Relaxed structures from a DFT study of the reaction In(CH3)2* → InCH3* + CH3* (decomposition of an adsorbed fragment; the group's CH3 moves to a surface Si atom that is three or more bonds from its site, and its In atom bonds to a surface Si atom that is two bonds from its site) at the two atoms of one dimer (Si-In(CH3)2 and Si-CH3) on otherwise clean Si(001)-2×1

They can include metastable forms and reference structures, such as a clean host or a free molecule. Learned potentials proposed many of the starting structures, and made any amorphous part.

A slab (C3H41InSi112), relaxed in r2SCAN+rVV10 with the first 64 atoms held:
157
Lattice="15.3748 0 0 0 15.3748 0 0 0 27.5" pbc="T T F"
H 1.922 0.789 6
H 5.766 0.789 6
H 9.609 0.789 6
H 13.453 0.789 6
H 1.922 3.055 6
H 5.766 3.055 6
H 9.609 3.055 6
H 13.453 3.055 6
H 1.922 4.633 6
H 5.766 4.633 6
H 9.609 4.633 6
H 13.453 4.633 6
H 1.922 6.899 6
H 5.766 6.899 6
H 9.609 6.899 6
H 13.453 6.899 6
H 1.922 8.476 6
H 5.766 8.476 6
H 9.609 8.476 6
H 13.453 8.476 6
H 1.922 10.742 6
H 5.766 10.742 6
H 9.609 10.742 6
H 13.453 10.742 6
H 1.922 12.32 6
H 5.766 12.32 6
H 9.609 12.32 6
H 13.453 12.32 6
H 1.922 14.586 6
H 5.766 14.586 6
H 9.609 14.586 6
H 13.453 14.586 6
Si 1.922 1.922 6.968
Si 5.766 1.922 6.968
Si 9.609 1.922 6.968
Si 13.453 1.922 6.968
Si 1.922 5.766 6.968
Si 5.766 5.766 6.968
Si 9.609 5.766 6.968
Si 13.453 5.766 6.968
Si 1.922 9.609 6.968
Si 5.766 9.609 6.968
Si 9.609 9.609 6.968
Si 13.453 9.609 6.968
Si 1.922 13.453 6.968
Si 5.766 13.453 6.968
Si 9.609 13.453 6.968
Si 13.453 13.453 6.968
Si 0 1.922 8.327
Si 3.844 1.922 8.327
Si 7.687 1.922 8.327
Si 11.531 1.922 8.327
Si 0 5.766 8.327
Si 3.844 5.766 8.327
Si 7.687 5.766 8.327
Si 11.531 5.766 8.327
Si 0 9.609 8.327
Si 3.844 9.609 8.327
Si 7.687 9.609 8.327
Si 11.531 9.609 8.327
Si 0 13.453 8.327
Si 3.844 13.453 8.327
Si 7.687 13.453 8.327
Si 11.531 13.453 8.327
Si 3.905 -0.001 9.685
Si 7.671 0 9.69
Si 15.348 0 9.69
Si 3.866 3.846 9.692
Si 7.63 3.846 9.691
Si 11.535 3.848 9.695
Si 15.31 3.843 9.681
Si 3.902 7.682 9.675
Si 7.668 7.686 9.679
Si 11.597 7.681 9.675
Si 15.358 7.687 9.685
Si 3.862 11.535 9.68
Si 7.637 11.53 9.68
Si 11.566 11.54 9.672
Si 15.316 11.533 9.679
Si 11.575 15.37 9.697
Si 1.947 0 10.941
Si 1.889 3.842 10.939
Si 1.953 7.685 10.939
Si 9.641 7.677 10.922
Si 1.895 11.532 10.938
Si 9.606 11.549 10.922
Si 9.573 3.864 10.978
Si 9.621 15.361 10.977
Si 5.793 0 11.147
Si 13.422 3.839 11.138
Si 5.783 7.671 11.125
Si 13.48 7.688 11.136
Si 5.741 11.54 11.126
Si 13.436 11.538 11.136
Si 5.746 3.85 11.157
Si 13.468 15.37 11.152
Si 9.694 9.613 12.184
Si 1.919 1.922 12.27
Si 9.599 1.926 12.289
Si 1.918 5.763 12.267
Si 9.551 5.799 12.3
Si 1.935 9.609 12.264
Si 9.605 13.429 12.301
Si 1.914 13.452 12.268
Si 13.452 5.763 12.538
Si 5.766 9.606 12.493
Si 13.466 9.613 12.534
Si 5.765 1.92 12.558
Si 13.442 1.922 12.556
Si 5.777 5.773 12.574
Si 5.761 13.448 12.555
Si 13.429 13.449 12.564
Si 7.861 9.613 13.586
Si 3.734 1.816 13.807
Si 11.418 1.817 13.824
Si 0.1 2.025 13.802
Si 7.786 2.02 13.825
Si 0.101 5.654 13.803
Si 11.411 5.826 13.769
Si 3.736 5.867 13.798
Si 3.759 9.501 13.793
Si 11.432 9.617 13.762
Si 0.115 9.716 13.79
Si 0.095 13.341 13.801
Si 7.77 13.356 13.845
Si 11.387 13.481 13.812
Si 3.731 13.561 13.801
Si 7.788 5.756 13.874
Si 2.849 3.843 14.543
Si 10.494 3.83 14.546
Si 0.991 7.685 14.528
Si 2.863 11.526 14.532
Si 0.985 15.369 14.535
Si 8.694 0.001 14.567
Si 10.78 7.73 15.024
Si 8.372 7.779 15
Si 8.431 11.408 15.04
Si 10.842 11.521 15.016
Si 8.284 3.863 15.242
Si 3.217 7.685 15.248
Si 10.914 15.346 15.226
Si 3.209 -0.001 15.263
Si 0.622 3.84 15.262
Si 0.637 11.525 15.255
In 7.315 9.584 16.628
H 12.592 7.696 16.735
H 12.653 11.511 16.718
C 11.501 7.644 16.766
C 11.562 11.557 16.759
H 4.765 10.341 17.106
H 11.215 6.704 17.241
H 11.279 12.487 17.257
H 11.135 8.463 17.385
H 11.203 10.723 17.363
C 5.473 9.807 17.742
H 5.057 8.84 18.016
H 5.669 10.405 18.633
